Relaxed structures from a DFT study of the Σ11 (110) twist grain boundary in bcc Ta

They can include metastable forms and reference structures, such as a clean host or a free molecule. Learned potentials proposed many of the starting structures, and made any amorphous part.

The cleaved cell (Ta6), relaxed in r2SCAN:
6
Lattice="2.4911 1.4092 0 -0.4982 2.8184 0 0 0 27.0212" pbc="T T F"
Ta 1 2.116 7.767
Ta 0.003 0.002 9.996
Ta 1 2.116 12.338
Ta 0.003 0.002 14.683
Ta 1 2.116 17.025
Ta 0.003 0.002 19.254
